Relaxed surfaces of Al (P63/mmc)

Miller indices refer to the conventional cell with roughly a = 2.8 Å, c = 9.3 Å. A slab's termination, or an adsorbate's site, needn't be the most stable one. Unless it was free, the lattice is the bulk crystal's, which may come from another functional.

A (10-12) slab (Al28), relaxed in r2SCAN:
28
Lattice="2.8238 0 0 0 10.4659 0 0 0 27.6127" pbc="T T F"
Al 1.412 1.692 6.972
Al 0 4.097 7.314
Al 1.412 9.316 7.273
Al 1.412 6.52 7.606
Al 0 0.517 9.116
Al 0 8.174 9.449
Al 1.412 2.949 9.491
Al 0 5.386 9.818
Al 1.412 9.842 11.273
Al 0 1.806 11.635
Al 1.412 7.054 11.639
Al 1.412 4.242 11.998
Al 0 8.706 13.444
Al 1.412 0.662 13.806
Al 0 5.895 13.806
Al 0 3.083 14.169
Al 1.412 7.548 15.615
Al 1.412 4.736 15.974
Al 0 9.983 15.977
Al 1.412 1.947 16.34
Al 0 6.403 17.794
Al 1.412 8.841 18.122
Al 0 3.615 18.164
Al 0 0.807 18.496
Al 1.412 5.269 20.007
Al 1.412 2.473 20.34
Al 0 7.692 20.299
Al 1.412 10.097 20.64

A (10-10) slab (Al24), relaxed in r2SCAN:
24
Lattice="2.8238 0 0 0 9.2528 0 0 0 27.7776" pbc="T T F"
Al 0 6.94 6.989
Al 1.412 4.666 7.786
Al 1.412 9.213 7.786
Al 0 2.313 8.467
Al 1.412 6.94 9.439
Al 0 0.005 10.235
Al 0 4.622 10.235
Al 1.412 2.313 10.984
Al 0 6.94 11.855
Al 1.412 0.003 12.656
Al 1.412 4.624 12.656
Al 0 2.313 13.459
Al 1.412 6.94 14.318
Al 0 4.629 15.122
Al 0 9.25 15.122
Al 1.412 2.313 15.923
Al 0 6.94 16.794
Al 1.412 4.631 17.542
Al 1.412 9.248 17.542
Al 0 2.313 18.338
Al 1.412 6.94 19.311
Al 0 0.039 19.991
Al 0 4.587 19.991
Al 1.412 2.313 20.788

A (0001) slab (Al8), relaxed in r2SCAN with the first 4 atoms held:
8
Lattice="2.8238 0 0 -1.4119 2.4455 0 0 0 30.1123" pbc="T T F"
Al 0 1.63 11.586
Al 0 0 13.9
Al 1.412 0.815 16.213
Al 0 0 18.526
Al 1.412 0.815 6.949
Al 0 0 9.271
Al 0 1.63 20.843
Al 0 0 23.181

A (20-23) slab (Al80), relaxed in r2SCAN:
80
Lattice="2.8238 0 0 0 39.8134 0 0 0 25.2867" pbc="T T F"
Al 0 39.619 6.993
Al 1.412 12.215 7.424
Al 0 32.091 7.492
Al 0 14.616 7.596
Al 1.412 34.491 7.609
Al 0 36.922 7.617
Al 1.412 17.028 7.674
Al 1.412 9.469 8.046
Al 0 29.363 8.132
Al 1.412 1.839 8.38
Al 0 21.759 8.485
Al 0 4.293 8.562
Al 1.412 24.164 8.633
Al 1.412 6.743 8.66
Al 0 26.618 8.731
Al 0 18.988 9.086
Al 1.412 38.839 9.27
Al 0 11.314 9.705
Al 1.412 31.21 9.787
Al 1.412 13.725 9.871
Al 0 33.63 9.897
Al 1.412 36.104 9.946
Al 0 16.189 9.961
Al 0 8.589 10.338
Al 1.412 28.464 10.414
Al 0 0.981 10.731
Al 1.412 3.399 10.839
Al 1.412 20.844 10.769
Al 0 23.263 10.91
Al 0 5.864 10.95
Al 1.412 25.722 11.023
Al 1.412 18.115 11.47
Al 0 38.01 11.518
Al 1.412 10.462 11.994
Al 0 12.892 12.123
Al 0 30.34 12.072
Al 1.412 15.337 12.226
Al 1.412 32.78 12.178
Al 0 35.226 12.228
Al 1.412 7.721 12.608
Al 0 27.586 12.678
Al 1.412 0.081 13.059
Al 0 2.527 13.108
Al 0 19.97 13.06
Al 1.412 4.968 13.215
Al 1.412 22.415 13.164
Al 0 24.845 13.293
Al 0 17.192 13.816
Al 1.412 37.111 13.768
Al 0 9.585 14.264
Al 1.412 29.443 14.336
Al 1.412 12.044 14.377
Al 0 31.908 14.447
Al 0 14.463 14.518
Al 1.412 34.327 14.555
Al 0 6.843 14.873
Al 1.412 26.718 14.949
Al 1.412 19.118 15.326
Al 0 39.017 15.341
Al 1.412 1.677 15.39
Al 0 21.582 15.416
Al 0 4.098 15.5
Al 1.412 23.994 15.582
Al 0 36.282 16.017
Al 1.412 16.319 16.2
Al 1.412 8.69 16.556
Al 0 28.564 16.627
Al 0 11.143 16.653
Al 1.412 31.014 16.725
Al 1.412 13.548 16.802
Al 0 33.468 16.907
Al 1.412 5.945 17.155
Al 0 25.838 17.241
Al 0 18.28 17.613
Al 0 0.816 17.678
Al 1.412 20.691 17.691
Al 1.412 38.198 17.669
Al 1.412 3.216 17.795
Al 0 23.092 17.863
Al 1.412 35.502 18.294

A (20-23) slab (Al40), relaxed in r2SCAN with the first 16 atoms held:
40
Lattice="2.8238 0 0 1.4119 19.9067 0 0 0 24.8131" pbc="T T F"
Al 2.824 8.601 10.37
Al 2.824 0.949 10.844
Al 1.412 3.399 10.938
Al 2.824 5.85 11.033
Al 1.412 18.104 11.507
Al 1.412 10.451 11.98
Al 2.824 12.902 12.075
Al 1.412 15.353 12.17
Al 1.412 7.7 12.643
Al 1.412 0.047 13.117
Al 2.824 2.498 13.212
Al 1.412 4.949 13.306
Al 2.824 17.203 13.78
Al 2.824 9.55 14.254
Al 1.412 12.001 14.348
Al 2.824 14.452 14.443
Al 1.412 19.785 7.016
Al 1.412 12.23 7.404
Al 2.82 14.643 7.524
Al 1.407 17.081 7.575
Al 1.412 9.477 8.062
Al 1.411 1.848 8.474
Al 2.822 4.289 8.651
Al 1.411 6.737 8.732
Al 2.822 18.966 9.281
Al 2.825 11.333 9.689
Al 1.411 13.761 9.816
Al 2.822 16.228 9.888
Al 2.826 6.824 14.918
Al 1.414 19.089 15.345
Al 1.414 1.661 15.462
Al 2.825 4.075 15.592
Al 1.412 16.28 16.158
Al 1.412 8.683 16.567
Al 2.821 11.124 16.637
Al 1.406 13.534 16.751
Al 1.417 5.937 17.211
Al 2.824 18.23 17.597
Al 2.825 0.757 17.73
Al 1.414 3.171 17.883

A (30-32) slab (Al52), relaxed in r2SCAN:
52
Lattice="2.8238 0 0 0 28.1859 0 0 0 24.3563" pbc="T T F"
Al 0 6.515 7.094
Al 1.412 4.131 7.396
Al 0 18.189 7.453
Al 0 1.759 7.647
Al 1.412 25.157 7.739
Al 0 22.795 8.188
Al 1.412 8.613 8.272
Al 0 15.622 8.523
Al 1.412 20.377 8.502
Al 0 27.349 8.716
Al 1.412 13.234 8.98
Al 0 10.807 9.299
Al 1.412 6.073 9.491
Al 0 3.648 9.802
Al 1.412 17.797 9.83
Al 1.412 1.269 10.07
Al 0 24.792 10.166
Al 1.412 22.358 10.595
Al 0 8.244 10.708
Al 1.412 15.239 10.962
Al 0 19.943 10.977
Al 1.412 26.94 11.227
Al 0 12.803 11.394
Al 1.412 10.391 11.776
Al 0 5.683 11.87
Al 1.412 3.283 12.178
Al 0 17.376 12.178
Al 0 0.883 12.487
Al 1.412 24.361 12.581
Al 0 21.949 12.962
Al 1.412 7.812 13.129
Al 0 14.809 13.38
Al 1.412 19.513 13.394
Al 0 26.508 13.649
Al 1.412 12.394 13.761
Al 0 9.961 14.19
Al 1.412 5.297 14.286
Al 1.412 16.956 14.526
Al 0 2.918 14.554
Al 1.412 0.493 14.865
Al 0 23.945 15.057
Al 1.412 21.518 15.376
Al 0 7.403 15.64
Al 0 19.13 15.833
Al 1.412 14.375 15.855
Al 1.412 26.14 16.084
Al 0 11.957 16.168
Al 1.412 9.595 16.618
Al 0 4.807 16.709
Al 0 16.563 16.903
Al 1.412 2.436 16.96
Al 0 0.051 17.262

A (20-21) slab (Al72), relaxed in r2SCAN:
72
Lattice="2.8238 0 0 0 37.3328 0 0 0 24.8298" pbc="T T F"
Al 0 37.261 7.011
Al 1.412 6.962 7.212
Al 0 25.614 7.18
Al 0 4.581 7.598
Al 1.412 23.222 7.607
Al 1.412 2.171 7.938
Al 0 20.868 7.955
Al 1.412 27.798 8.191
Al 0 34.79 8.235
Al 0 9.116 8.289
Al 1.412 16.088 8.256
Al 0 13.743 8.787
Al 1.412 32.441 8.779
Al 0 18.335 9.13
Al 1.412 11.34 9.221
Al 0 30.036 9.156
Al 1.412 36.999 9.42
Al 0 6.63 9.61
Al 1.412 25.301 9.57
Al 1.412 4.22 10.025
Al 0 22.869 10.026
Al 0 1.85 10.44
Al 1.412 20.505 10.406
Al 0 27.546 10.629
Al 1.412 8.839 10.744
Al 0 15.835 10.687
Al 1.412 34.517 10.71
Al 1.412 13.42 11.226
Al 0 32.103 11.215
Al 0 11.035 11.727
Al 1.412 18.042 11.666
Al 1.412 29.719 11.678
Al 0 36.688 11.82
Al 1.412 6.327 12.005
Al 0 25.002 11.954
Al 0 3.945 12.419
Al 1.412 22.613 12.411
Al 0 20.231 12.824
Al 1.412 1.556 12.876
Al 1.412 27.202 13.01
Al 1.412 15.523 13.102
Al 0 8.515 13.164
Al 0 34.172 13.152
Al 0 13.138 13.604
Al 1.412 31.788 13.615
Al 1.412 10.723 14.143
Al 0 17.719 14.085
Al 0 29.374 14.12
Al 1.412 36.345 14.201
Al 0 6.053 14.423
Al 1.412 24.708 14.39
Al 1.412 3.689 14.804
Al 0 22.338 14.805
Al 1.412 19.928 15.22
Al 0 1.257 15.26
Al 0 26.892 15.409
Al 0 15.218 15.609
Al 1.412 8.223 15.7
Al 1.412 33.855 15.674
Al 1.412 12.815 16.042
Al 0 31.45 16.05
Al 1.412 17.442 16.541
Al 0 10.47 16.574
Al 1.412 29.101 16.594
Al 0 36.093 16.638
Al 1.412 5.69 16.874
Al 0 24.387 16.891
Al 0 3.336 17.222
Al 1.412 21.977 17.231
Al 1.412 0.944 17.649
Al 0 19.596 17.618
Al 1.412 26.629 17.818
